Relaxed structures from a DFT study of an O vacancy near the interface of amorphous HfO2 on amorphous InGa3Zn2O8

They can include metastable forms and reference structures, such as a clean host or a free molecule. Learned potentials proposed many of the starting structures, and made any amorphous part.

A periodic cell (Ga30Hf40In10O159Zn20, charge +2), relaxed in r2SCAN:
259
Lattice="11 0 0 0 11 0 0 0 25.96" pbc="T T T"
O 6.303 8.366 0.015
Ga 0.872 4.823 0.224
O 0.629 1.31 0.371
Ga 1.835 9.331 0.56
O 4.527 5.721 0.723
O 4.289 10.967 0.658
O 0.592 7.995 0.792
O 3.476 8.442 0.913
Zn 4.775 1.869 0.995
O 10.288 5.811 0.953
In 9.728 2.425 1.097
O 7.705 9.936 1.341
Zn 7.288 0.836 1.736
O 1.856 5.49 1.699
O 7.202 5.864 1.717
Zn 7.105 7.958 1.806
In 9.802 9.809 1.843
O 1.048 10.344 1.929
Ga 1.418 1.287 2.119
O 6.231 2.606 2.143
Zn 5.746 4.56 2.099
Ga 4.526 9.76 2.098
O 3.172 2.015 2.176
Ga 0.532 6.766 2.279
O 9.084 7.775 2.328
O 0.608 3.03 2.369
O 9.351 0.849 2.468
Ga 8.919 5.589 2.537
In 3.49 6.755 2.476
O 8.898 3.707 2.555
Zn 2.675 3.828 2.713
O 5.258 8.067 2.86
O 5.793 0.047 2.994
O 1.731 7.851 3.164
O 4.28 4.893 3.383
O 3.367 10.16 3.476
Zn 7.565 2.848 3.635
O 10.615 5.785 3.564
Zn 4.079 1.005 3.702
Ga 1.529 9.661 3.728
Ga 0.218 4.067 3.882
O 1.209 0.755 4.048
O 10.339 9.642 3.997
O 8.198 6.051 4.287
In 10.124 0.807 4.492
In 9.098 7.943 4.487
Ga 6.786 10.65 4.475
O 1.946 4.265 4.58
Ga 5.497 7.868 4.71
O 7.142 8.883 4.684
O 8.06 0.985 4.923
O 3.519 6.893 4.87
O 10.294 2.966 5.028
O 6.644 3.552 5.12
Ga 3.521 5.042 5.179
O 3.732 1.977 5.265
Ga 7.253 5.187 5.558
O 1.669 9.331 5.592
O 5.935 6.434 5.736
O 5.936 0.249 5.994
In 1.953 1.237 6.004
Ga 2.813 8.038 6.103
Zn 5.108 2.886 6.191
O 4.63 8.689 6.345
O 10.876 0.335 6.528
O 9.765 7.911 6.458
Zn 0.051 9.325 6.654
Ga 7.529 1.132 6.759
Ga 10.518 3.403 6.791
O 4.141 4.532 6.867
Ga 4.802 10.377 7.108
O 1.118 2.646 7.322
O 10.583 5.15 7.294
O 7.968 5.213 7.292
O 3.101 0.021 7.383
Zn 5.705 7.243 7.424
O 6.376 2.333 7.588
O 9.158 2.321 7.551
Ga 9.182 6.613 7.617
O 2.132 7.428 7.699
O 8.383 10.783 7.791
Ga 10.026 0.644 8.184
Zn 1.001 5.903 8.228
O 7.438 7.654 8.285
O 0.478 9.831 8.621
O 5.826 10.389 8.633
In 7.782 3.603 8.664
Ga 4.287 4.664 8.799
O 4.652 6.639 8.943
Ga 7.514 9.446 8.858
Ga 2.271 10.348 8.884
Zn 1.827 2.646 9.029
Zn 5.601 1.466 9.181
O 3.86 2.87 9.156
O 10.271 6.93 9.192
Ga 2.927 7.401 9.43
O 2.447 5.469 9.559
O 3.535 9.188 9.589
O 6.118 4.575 9.72
O 2.084 0.792 9.962
O 10.132 1.05 10.007
O 7.329 1.967 10.041
Ga 10.803 8.728 9.98
O 9.018 9.378 10.097
In 6.455 6.654 10.191
O 8.919 4.2 10.427
O 1.414 7.829 10.578
O 6.52 8.89 10.567
Ga 9.646 5.889 10.653
Ga 4.927 9.905 10.69
O 1.228 3.166 10.785
O 5.008 0.729 10.861
Ga 8.541 0.942 10.941
Zn 0.691 0.496 11.222
In 3.463 2.062 11.158
O 8.273 6.903 11.216
Ga 1.931 4.875 11.342
Zn 7.205 3.499 11.464
O 3.585 4.082 11.717
O 0.084 5.352 11.651
Ga 8.09 8.808 11.687
O 0.165 9.635 11.78
In 10.402 3.171 12.028
O 5.353 6.547 11.966
O 8.262 10.723 12.326
O 8.467 2.215 12.386
O 4.559 9.377 12.42
Ga 1.156 8.089 12.459
Ga 4.885 4.951 12.599
O 2.814 1.002 12.794
O 2.15 6.367 12.818
O 0.04 1.271 12.917
O 6.086 3.6 13.084
Zn 5.769 8.039 13.162
Zn 10.126 10.465 13.27
O 10.615 7.45 13.356
O 7.652 8.349 13.4
O 1.224 3.697 13.454
Zn 3.359 10.254 13.52
O 9.61 4.359 13.676
Hf 0.242 5.546 13.82
Hf 7.469 1.219 13.943
O 2.097 8.661 14.055
Hf 1.695 1.919 14.153
O 4.277 5.216 14.38
Zn 9.027 7.631 14.54
Hf 3.134 6.911 14.664
O 5.667 1.579 14.94
O 4.913 7.933 14.905
O 10.872 10.336 15.049
O 8.2 10.848 15.066
O 8.613 2.313 15.169
Hf 5.315 3.703 15.175
O 1.618 5.702 15.334
O 2.768 10.972 15.256
O 3.185 2.685 15.534
Hf 8.909 4.282 15.638
O 6.977 4.892 15.567
O 10.02 6.015 15.56
O 0.575 1.768 15.849
Hf 9.739 0.77 16.102
Hf 1.391 9.454 16.072
O 7.958 7.852 16.157
Hf 4.328 0.781 16.389
Hf 6.083 8.587 16.459
O 2.561 7.701 16.552
O 10.881 8.104 16.813
O 10.879 4.025 16.889
Hf 0.582 6.19 17.03
O 4.623 9.851 17.022
O 5.266 3.853 17.149
Hf 1.718 2.963 17.172
O 8.378 4.291 17.617
O 5.368 7.17 17.596
O 9.83 10.369 17.585
O 5.852 1.099 17.724
Hf 6.752 5.493 17.827
Hf 8.985 8.472 17.828
O 2.061 10.18 17.793
O 3.363 1.791 17.937
O 9.426 1.823 17.86
O 2.055 4.813 17.995
O 7.177 9.543 18.05
Hf 3.486 8.049 18.419
O 0.91 1.827 18.663
O 8.081 6.782 18.695
Hf 9.995 3.627 18.816
O 10.657 5.733 18.833
Hf 5.206 2.775 18.903
O 1.569 7.551 19.027
Hf 10.093 0.483 19.252
Hf 6.5 0.023 19.396
Hf 2.611 0.441 19.397
O 5.989 4.71 19.454
O 3.737 6.421 19.618
O 9.994 8.335 19.598
O 6.919 2.087 19.84
Hf 1.698 5.619 19.918
O 3.514 9.458 19.907
O 4.604 0.936 20.042
O 8.742 4.465 20.145
O 0.761 10.682 20.142
O 8.413 10.795 20.169
O 0.629 3.933 20.316
Hf 9.358 6.401 20.428
O 9.786 2.1 20.492
O 4.08 3.419 20.459
Hf 0.733 8.7 20.606
O 6.177 9.792 21.034
O 2.29 1.585 21.148
Hf 4.678 5.3 21.187
O 0.313 6.712 21.291
O 8.039 7.644 21.347
Hf 7.629 3.244 21.355
Hf 0.499 2.347 21.549
O 2.606 5.567 21.728
Hf 4.365 9.022 21.852
Hf 8.117 9.585 21.878
O 6.577 4.866 21.979
O 5.271 7.161 21.985
O 2.284 8.398 22.011
O 10.268 9.437 21.98
Hf 4.156 2 22.051
O 9.048 5.563 22.398
O 6.186 2.125 22.509
O 4.152 10.935 22.508
O 4.205 3.979 22.915
Hf 7.218 6.619 22.949
O 8.675 2.783 23.011
O 0.446 3.495 23.145
Hf 1.637 6.735 23.09
O 0.405 0.935 23.234
O 7.247 8.646 23.539
O 8.69 10.731 23.526
Hf 10.69 10.149 23.805
Hf 9.609 4.397 23.944
O 3.155 1.696 24.025
O 0.349 8.188 23.958
O 4.275 8.893 23.994
Hf 7.083 2.162 24.429
O 3.112 6.354 24.392
O 0.321 5.772 24.512
O 5.808 5.948 24.467
Hf 3.912 10.832 24.557
O 6.057 0.263 24.66
Hf 1.252 2.18 24.667
O 8.548 6.438 24.683
Hf 4.137 4.468 24.817
O 1.904 10.259 24.944
O 8.011 3.873 25.138
Hf 7.503 9.949 25.185
O 5.401 2.969 25.399
Hf 10.214 7.335 25.407
Hf 4.649 7.445 25.368
O 10.671 3.48 25.541
O 2.326 3.811 25.482
O 9.628 9.384 25.535
Zn 7.201 5.467 25.827
O 8.186 1.216 25.89

A periodic cell (Ga30Hf40In10O159Zn20), relaxed in r2SCAN:
259
Lattice="11 0 0 0 11 0 0 0 25.96" pbc="T T T"
O 6.31 8.392 -0.001
Ga 0.875 4.854 0.197
O 0.638 1.335 0.362
Ga 1.826 9.357 0.549
O 4.522 5.747 0.715
O 4.286 10.99 0.65
O 0.571 8.031 0.796
O 10.283 5.836 0.94
O 3.465 8.464 0.904
Zn 4.776 1.89 0.992
In 9.739 2.445 1.091
O 7.703 9.964 1.323
Zn 7.293 0.858 1.727
O 1.843 5.508 1.682
O 7.184 5.873 1.709
Zn 7.088 7.977 1.796
In 9.791 9.819 1.837
O 1.037 10.363 1.923
Ga 1.405 1.295 2.122
O 6.235 2.616 2.131
Zn 5.735 4.569 2.101
Ga 4.509 9.777 2.092
O 3.16 2.026 2.167
Ga 0.516 6.776 2.269
O 9.051 7.783 2.326
O 0.589 3.036 2.373
O 9.345 0.866 2.465
O 8.89 3.724 2.545
Ga 8.898 5.608 2.535
In 3.476 6.766 2.469
Zn 2.641 3.838 2.697
O 5.239 8.078 2.854
O 5.773 0.057 2.978
O 1.714 7.863 3.15
O 4.253 4.893 3.364
O 3.344 10.171 3.467
Zn 7.569 2.849 3.638
O 10.595 5.796 3.555
Zn 4.057 1.012 3.705
Ga 1.506 9.67 3.73
Ga 0.174 4.068 3.888
O 10.317 9.643 3.982
O 1.183 0.762 4.05
O 8.174 6.047 4.288
In 10.095 0.8 4.505
In 9.07 7.946 4.493
Ga 6.751 10.652 4.466
O 1.909 4.261 4.559
Ga 5.466 7.876 4.712
O 7.114 8.885 4.675
O 8.024 0.984 4.925
O 3.477 6.881 4.857
O 10.236 2.968 5.027
O 6.601 3.555 5.093
Ga 3.484 5.032 5.162
O 3.696 1.991 5.256
Ga 7.22 5.181 5.559
O 1.627 9.318 5.587
O 5.901 6.433 5.726
O 5.88 0.238 5.976
In 1.915 1.269 6.013
Ga 2.759 8.012 6.101
Zn 5.08 2.889 6.186
O 4.574 8.68 6.329
O 10.832 0.336 6.543
O 9.733 7.904 6.461
Zn 0.015 9.322 6.665
Ga 7.478 1.107 6.766
Ga 10.434 3.396 6.803
O 4.092 4.525 6.845
Ga 4.74 10.369 7.099
O 1.06 2.677 7.314
O 7.927 5.171 7.289
O 10.522 5.154 7.261
O 3.04 0.03 7.386
Zn 5.641 7.22 7.426
O 6.327 2.307 7.586
O 9.099 2.306 7.59
Ga 9.115 6.603 7.615
O 2.034 7.415 7.684
O 8.332 10.755 7.79
Ga 9.961 0.616 8.213
Zn 0.93 5.865 8.236
O 7.405 7.627 8.238
O 5.785 10.365 8.601
In 7.693 3.591 8.71
O 0.378 9.835 8.65
Ga 4.214 4.646 8.778
Ga 7.448 9.405 8.843
O 4.552 6.643 8.917
Ga 2.191 10.348 8.881
Zn 1.752 2.654 9.031
O 3.769 2.844 9.128
Zn 5.506 1.461 9.164
O 10.194 6.889 9.212
Ga 2.838 7.386 9.417
O 3.452 9.169 9.535
O 6.003 4.585 9.617
O 2.356 5.458 9.573
O 1.965 0.773 9.983
Ga 10.704 8.686 9.991
O 9.962 1.016 10.059
O 7.184 2.019 10.111
O 8.932 9.355 10.131
In 6.367 6.602 10.18
O 8.824 4.153 10.519
O 6.413 8.79 10.495
O 1.33 7.845 10.582
Ga 9.564 5.855 10.686
Ga 4.849 9.837 10.66
O 4.873 0.654 10.778
O 1.142 3.148 10.788
Ga 8.336 0.879 10.967
In 3.384 2.01 11.148
Zn 0.533 0.452 11.187
O 8.184 6.872 11.217
Ga 1.864 4.846 11.376
Zn 7.211 3.391 11.642
O 3.539 4.042 11.662
O 10.996 5.316 11.689
Ga 7.945 8.785 11.685
O 0.072 9.613 11.843
In 10.32 3.093 12.015
O 5.297 6.508 11.97
O 7.673 10.672 12.195
O 4.429 9.247 12.349
O 8.444 2.04 12.484
Ga 1.127 8.05 12.471
Ga 4.818 4.905 12.569
O 2.099 6.344 12.797
O 2.958 1.003 12.907
O 0.128 1.282 12.93
O 6.01 3.581 13.14
Zn 5.692 8.007 13.17
O 1.322 3.742 13.418
O 10.584 7.418 13.403
O 7.581 8.296 13.41
Zn 10.361 10.389 13.451
Zn 3.447 10.215 13.583
O 9.667 4.188 13.759
Hf 0.21 5.51 13.843
Hf 7.458 0.794 14.012
O 2.081 8.632 14.049
Hf 1.759 1.99 14.112
O 4.24 5.237 14.355
Zn 8.955 7.549 14.533
Hf 3.134 6.941 14.664
O 8.858 10.672 14.719
O 4.883 7.97 14.944
O 0.301 10.558 15.121
Hf 5.327 3.815 15.207
O 6.044 10.744 15.167
O 8.491 2.127 15.298
O 1.611 5.722 15.331
O 3.035 10.759 15.41
O 3.384 2.624 15.486
O 7.041 4.922 15.569
O 9.975 5.938 15.575
Hf 8.891 4.146 15.69
O 0.701 1.936 15.843
Hf 9.959 0.849 16.087
O 7.945 7.91 16.155
Hf 1.513 9.424 16.166
Hf 4.55 0.751 16.296
Hf 6.136 8.864 16.346
O 2.676 7.683 16.583
O 10.916 8.081 16.761
O 10.93 4.043 16.949
Hf 0.571 6.156 17.021
Hf 1.852 2.981 17.211
O 5.265 4.015 17.177
O 4.725 9.858 17.505
O 9.97 10.411 17.529
O 5.473 7.293 17.569
O 5.984 1.232 17.672
O 8.4 4.327 17.66
Hf 6.774 5.63 17.81
Hf 9.055 8.513 17.784
O 3.469 1.815 17.921
O 9.54 1.859 17.858
O 2.073 10.131 17.9
O 2.12 4.846 17.987
O 7.342 9.676 17.957
Hf 3.639 8.127 18.4
O 1.028 1.836 18.651
O 8.175 6.85 18.691
Hf 10.039 3.669 18.837
Hf 5.274 2.842 18.868
O 10.717 5.772 18.861
O 1.655 7.577 19.026
Hf 10.125 0.481 19.249
Hf 6.515 0.045 19.313
Hf 2.687 0.482 19.375
O 6.078 4.784 19.46
O 3.826 6.459 19.622
O 10.087 8.427 19.567
O 6.964 2.126 19.831
Hf 1.773 5.67 19.898
O 4.668 0.96 20.013
O 3.411 9.474 20.023
O 8.427 10.839 20.142
O 8.824 4.529 20.2
O 0.791 10.781 20.195
O 0.708 3.958 20.307
O 4.162 3.458 20.448
Hf 9.432 6.483 20.432
O 9.85 2.127 20.463
Hf 0.883 8.768 20.541
O 6.192 9.797 20.961
O 2.367 1.624 21.143
Hf 4.732 5.351 21.172
Hf 7.651 3.295 21.325
O 0.381 6.783 21.269
O 8.067 7.691 21.33
Hf 0.562 2.358 21.517
O 2.658 5.613 21.72
Hf 8.142 9.632 21.838
Hf 4.397 9.066 21.856
Hf 4.209 2.038 22.039
O 6.625 4.912 21.994
O 5.307 7.202 21.993
O 10.29 9.472 21.954
O 2.303 8.445 22.084
O 9.114 5.667 22.427
O 6.229 2.16 22.506
O 4.223 10.978 22.515
O 4.236 4.002 22.908
Hf 7.247 6.674 22.947
O 8.706 2.825 22.976
O 0.471 3.509 23.125
Hf 1.648 6.774 23.071
O 0.435 0.957 23.216
O 7.241 8.706 23.506
O 8.7 10.771 23.503
Hf 10.698 10.172 23.767
Hf 9.643 4.416 23.91
O 3.173 1.725 24.019
O 0.35 8.212 23.956
O 4.289 8.93 24.003
Hf 7.104 2.202 24.417
O 3.12 6.379 24.386
O 0.328 5.8 24.503
O 5.813 5.979 24.46
Hf 3.925 10.864 24.556
O 6.072 0.307 24.671
Hf 1.267 2.199 24.656
O 8.524 6.513 24.701
Hf 4.149 4.497 24.804
O 1.916 10.288 24.936
O 8.03 3.919 25.101
Hf 7.513 9.978 25.164
O 5.42 3.002 25.395
Hf 10.212 7.365 25.394
Hf 4.65 7.47 25.362
O 10.681 3.502 25.526
O 2.335 3.837 25.467
O 9.624 9.414 25.513
Zn 7.204 5.492 25.816
O 8.21 1.258 25.876

A periodic cell (Ga30Hf40In10O159Zn20, charge +2), relaxed in r2SCAN:
259
Lattice="11 0 0 0 11 0 0 0 25.96" pbc="T T T"
O 6.284 8.416 0.007
Ga 0.851 4.848 0.199
O 0.627 1.343 0.354
Ga 1.812 9.36 0.559
O 4.299 10.987 0.642
O 4.509 5.735 0.71
O 0.523 8.064 0.831
O 10.279 5.837 0.941
O 3.447 8.464 0.914
Zn 4.781 1.891 0.981
In 9.731 2.444 1.083
O 7.702 9.976 1.32
Zn 7.29 0.864 1.73
O 1.836 5.51 1.677
O 7.174 5.86 1.702
Zn 7.074 7.971 1.789
In 9.789 9.803 1.842
O 1.039 10.378 1.934
Ga 1.403 1.298 2.121
O 6.226 2.617 2.128
Zn 5.727 4.57 2.104
Ga 4.509 9.776 2.098
O 3.159 2.028 2.159
Ga 0.515 6.774 2.277
O 9.017 7.773 2.339
O 0.584 3.037 2.37
O 9.34 0.863 2.456
O 8.882 3.721 2.54
Ga 8.886 5.608 2.54
In 3.47 6.762 2.482
Zn 2.636 3.838 2.697
O 5.231 8.07 2.866
O 5.774 0.056 2.987
O 1.715 7.86 3.16
O 4.25 4.887 3.37
O 3.346 10.178 3.472
Zn 7.557 2.865 3.636
O 10.586 5.793 3.556
Zn 4.058 1.022 3.701
Ga 1.513 9.669 3.735
Ga 0.17 4.066 3.89
O 10.308 9.633 3.986
O 1.179 0.761 4.061
O 8.164 6.03 4.3
In 10.09 0.794 4.496
In 9.054 7.934 4.501
Ga 6.743 10.641 4.478
O 1.906 4.259 4.562
Ga 5.463 7.853 4.727
O 7.101 8.874 4.694
O 8.027 0.96 4.938
O 3.486 6.869 4.866
O 10.234 2.962 5.03
O 6.61 3.53 5.12
Ga 3.483 5.017 5.173
O 3.696 1.996 5.259
Ga 7.22 5.163 5.58
O 1.633 9.307 5.594
O 5.905 6.417 5.752
O 5.878 0.23 5.994
In 1.919 1.258 6.011
Ga 2.76 7.997 6.108
Zn 5.08 2.872 6.211
O 4.575 8.659 6.35
O 10.828 0.316 6.536
O 9.732 7.88 6.465
Zn 0.01 9.303 6.652
Ga 7.48 1.1 6.772
Ga 10.429 3.381 6.806
O 4.091 4.516 6.862
Ga 4.747 10.346 7.11
O 1.046 2.64 7.325
O 7.941 5.145 7.306
O 10.529 5.126 7.302
O 3.051 0.025 7.384
Zn 5.653 7.2 7.455
O 6.328 2.287 7.614
O 9.091 2.293 7.594
Ga 9.119 6.585 7.628
O 2.046 7.375 7.686
O 8.326 10.745 7.807
Ga 9.965 0.599 8.195
Zn 0.941 5.838 8.264
O 7.421 7.599 8.254
O 0.386 9.816 8.643
O 5.791 10.324 8.62
In 7.694 3.577 8.739
Ga 4.223 4.643 8.797
Ga 7.463 9.372 8.847
Ga 2.192 10.342 8.869
Zn 1.758 2.659 9.031
O 4.57 6.639 8.963
O 3.776 2.841 9.142
Zn 5.524 1.429 9.184
O 10.2 6.876 9.223
Ga 2.841 7.372 9.418
O 3.446 9.156 9.517
O 6.008 4.574 9.624
O 2.382 5.439 9.6
O 1.972 0.769 9.967
O 9.982 1.012 10.032
Ga 10.717 8.673 9.989
O 8.945 9.341 10.132
O 7.173 2.025 10.159
In 6.362 6.564 10.25
O 6.421 8.751 10.514
O 8.808 4.154 10.556
O 1.339 7.822 10.583
Ga 4.854 9.799 10.638
Ga 9.573 5.849 10.7
O 4.87 0.615 10.785
O 1.184 3.146 10.801
Ga 8.373 0.883 10.943
In 3.393 2.002 11.132
Zn 0.545 0.448 11.17
O 8.204 6.871 11.243
Ga 1.912 4.832 11.423
Zn 7.203 3.358 11.734
O 3.591 4.014 11.727
O 0.01 5.307 11.694
Ga 7.958 8.772 11.689
O 0.105 9.604 11.832
In 10.35 3.115 12.03
O 5.432 6.362 12.107
O 7.723 10.671 12.171
O 4.407 9.151 12.314
O 8.495 2.035 12.475
Ga 1.153 8.034 12.472
Ga 4.852 4.792 12.74
O 2.122 6.337 12.813
O 2.977 1.009 12.893
O 0.133 1.272 12.908
Zn 5.694 7.963 13.208
O 6.022 3.43 13.339
O 1.304 3.752 13.401
O 10.588 7.428 13.397
O 7.578 8.327 13.427
Zn 10.398 10.367 13.441
Zn 3.464 10.202 13.508
O 9.652 4.208 13.785
Hf 0.203 5.527 13.845
Hf 7.532 0.787 13.964
Hf 1.757 1.99 14.085
O 2.083 8.612 14.079
O 4.266 5.249 14.463
Zn 8.937 7.539 14.53
Hf 3.167 6.932 14.709
O 8.872 10.648 14.709
O 4.903 8.063 15.005
O 0.316 10.565 15.112
O 5.988 10.931 15.09
O 8.502 2.13 15.271
O 1.593 5.738 15.338
O 3.016 10.781 15.309
O 3.297 2.64 15.489
Hf 5.337 3.847 15.494
O 9.938 5.972 15.583
Hf 8.907 4.147 15.731
O 7.037 4.97 15.694
O 0.664 1.969 15.8
Hf 9.97 0.856 16.078
Hf 1.528 9.407 16.126
O 7.914 7.955 16.169
Hf 4.434 0.753 16.304
Hf 6.196 8.991 16.362
O 2.703 7.675 16.61
O 5.803 2.223 16.655
O 10.94 8.091 16.762
O 10.87 4.051 16.931
Hf 0.545 6.146 17.025
Hf 1.821 2.995 17.174
O 5 4.572 17.308
O 10.07 10.412 17.513
O 5.042 10.367 17.65
O 8.38 4.383 17.709
O 5.492 7.572 17.672
O 9.523 1.86 17.844
Hf 6.79 5.738 17.826
Hf 9.105 8.543 17.783
O 2.276 10.118 17.818
O 3.483 1.878 17.921
O 7.459 9.801 17.926
O 2.053 4.852 17.986
Hf 3.587 8.071 18.482
O 1.044 1.795 18.584
Hf 5.228 3.012 18.748
O 8.178 6.923 18.715
Hf 10.017 3.679 18.853
O 10.69 5.783 18.876
O 1.631 7.585 19.069
Hf 10.099 0.472 19.239
Hf 2.695 0.488 19.335
Hf 6.45 10.97 19.383
O 6.9 2.098 19.537
O 6.198 4.749 19.498
O 3.811 6.409 19.604
O 10.073 8.464 19.587
O 4.679 0.984 19.926
Hf 1.735 5.656 19.916
O 3.476 9.469 20.011
O 0.805 10.759 20.13
O 8.403 10.868 20.184
O 0.704 3.934 20.288
O 8.847 4.533 20.258
O 9.861 2.122 20.425
O 4.183 3.49 20.398
Hf 9.415 6.504 20.464
Hf 0.844 8.777 20.594
O 6.194 9.81 20.975
O 2.365 1.634 21.098
Hf 7.528 3.3 21.196
Hf 4.713 5.355 21.224
O 0.363 6.776 21.287
O 8.049 7.721 21.337
Hf 0.549 2.337 21.511
O 2.644 5.619 21.727
Hf 4.368 9.061 21.89
Hf 8.171 9.654 21.869
Hf 4.183 2.044 22.013
O 6.616 4.915 22.013
O 5.29 7.212 21.985
O 10.306 9.484 21.983
O 2.304 8.447 22.082
O 6.211 2.126 22.386
O 9.111 5.75 22.465
O 4.205 10.989 22.493
O 8.641 2.878 22.849
O 4.229 3.998 22.891
Hf 7.243 6.7 22.972
O 0.454 3.507 23.1
Hf 1.633 6.771 23.097
O 0.44 0.96 23.205
O 7.225 8.736 23.507
O 8.715 10.795 23.521
Hf 9.632 4.391 23.847
Hf 10.722 10.181 23.816
O 3.163 1.735 23.996
O 0.364 8.22 23.978
O 4.267 8.941 24.014
Hf 7.102 2.203 24.353
O 3.114 6.38 24.385
O 0.309 5.798 24.495
O 5.796 5.988 24.459
O 6.063 0.32 24.625
Hf 3.925 10.883 24.554
Hf 1.259 2.209 24.653
O 8.479 6.574 24.739
Hf 4.146 4.498 24.811
O 1.899 10.301 24.945
O 8.017 3.922 25.03
Hf 7.506 10 25.172
O 5.422 2.993 25.357
Hf 10.198 7.356 25.401
Hf 4.637 7.474 25.379
O 10.655 3.504 25.502
O 2.322 3.845 25.456
O 9.619 9.422 25.517
Zn 7.204 5.473 25.81
O 8.176 1.284 25.852
